Relaxed point defects in BiYB2O6 (R-3)

Each is one defect in a periodic cell, named by the atoms that it adds and removes. Nearby atoms may have rearranged, and its site needn't be the most stable one. Unless it was free, the lattice is the bulk crystal's, which may come from another functional.

One O vacancy (B16Bi8O47Y8), relaxed in r2SCAN:
79
Lattice="5.0526 8.7514 0 5.0526 -8.7514 0 0 5.8342 -11.2579" pbc="T T T"
Bi 7.467 1.341 -11.122
Bi 4.967 5.684 -11.12
O 3.231 -0.428 -9.905
O 8.278 5.951 -9.895
B 7.589 7.145 -9.909
O 5.847 10.438 -9.872
O 3.711 11.519 -9.864
B 5.091 11.598 -9.885
O 5.902 3.987 -9.787
O 0.645 4.076 -9.808
O 6.203 7.157 -9.844
O 3.377 8.474 -9.767
B 4.989 2.949 -9.674
O 3.639 3.222 -9.748
B 2.519 7.381 -9.661
O 6.209 -1.195 -9.624
O 5.421 1.659 -9.56
O 3.058 6.12 -9.65
Y 5.256 8.742 -8.466
Y 7.74 4.264 -8.44
Y 2.365 4.419 -8.354
Y 4.808 -0.08 -8.304
O 2.492 0.39 -7.317
O 7.071 2.548 -7.172
B 7.573 1.283 -7.088
O 4.251 4.7 -7.084
B 5.172 5.735 -7.077
O 4.754 7.042 -7.1
O 3.886 9.814 -7.082
O 9.526 4.565 -7.039
O 6.526 5.474 -7
B 5.064 -2.955 -6.892
O 4.296 -1.805 -6.858
O 6.688 0.218 -6.94
B 2.782 1.648 -6.941
O 1.911 2.681 -6.905
O 1.389 5.887 -6.891
Bi 4.948 2.811 -5.826
Bi 2.658 7.344 -5.623
Bi 9.993 2.777 -5.456
Bi 7.493 7.125 -5.501
O 3.396 -3.209 -4.286
O 5.864 -1.258 -4.26
O 6.159 -4.528 -4.218
O 3.713 -0.204 -4.186
B 5.092 -0.107 -4.23
O 0.851 1.065 -4.184
O 5.675 1.126 -4.155
O 3.217 3.089 -4.202
B 2.499 4.262 -4.205
O 8.704 0.258 -4.093
B 7.595 4.442 -4.066
O 3.119 5.48 -4.098
B 5.01 8.757 -4.06
O 8.186 3.192 -4.028
O 5.486 7.479 -3.989
O 6.278 4.629 -3.902
Y 5.223 -2.942 -2.83
Y 2.69 1.366 -2.819
Y 7.4 1.486 -2.725
Y 4.901 5.756 -2.674
B 5.11 -5.936 -1.48
O 4.619 -4.654 -1.501
O 3.907 -1.767 -1.463
O 2.015 -0.316 -1.464
O 9.295 1.737 -1.456
O 6.965 -2.634 -1.407
B 2.541 -1.583 -1.428
O 4.418 1.685 -1.364
O 1.42 2.599 -1.425
B 7.594 -1.416 -1.3
O 6.861 -0.245 -1.296
O 6.41 2.979 -1.266
O 6.749 6.08 -1.311
O 3.927 7.367 -1.281
B 5.029 2.91 -1.242
O 4.273 4.072 -1.196
Bi 2.659 -4.326 -0.014
Bi 0.077 0.073 -0.039
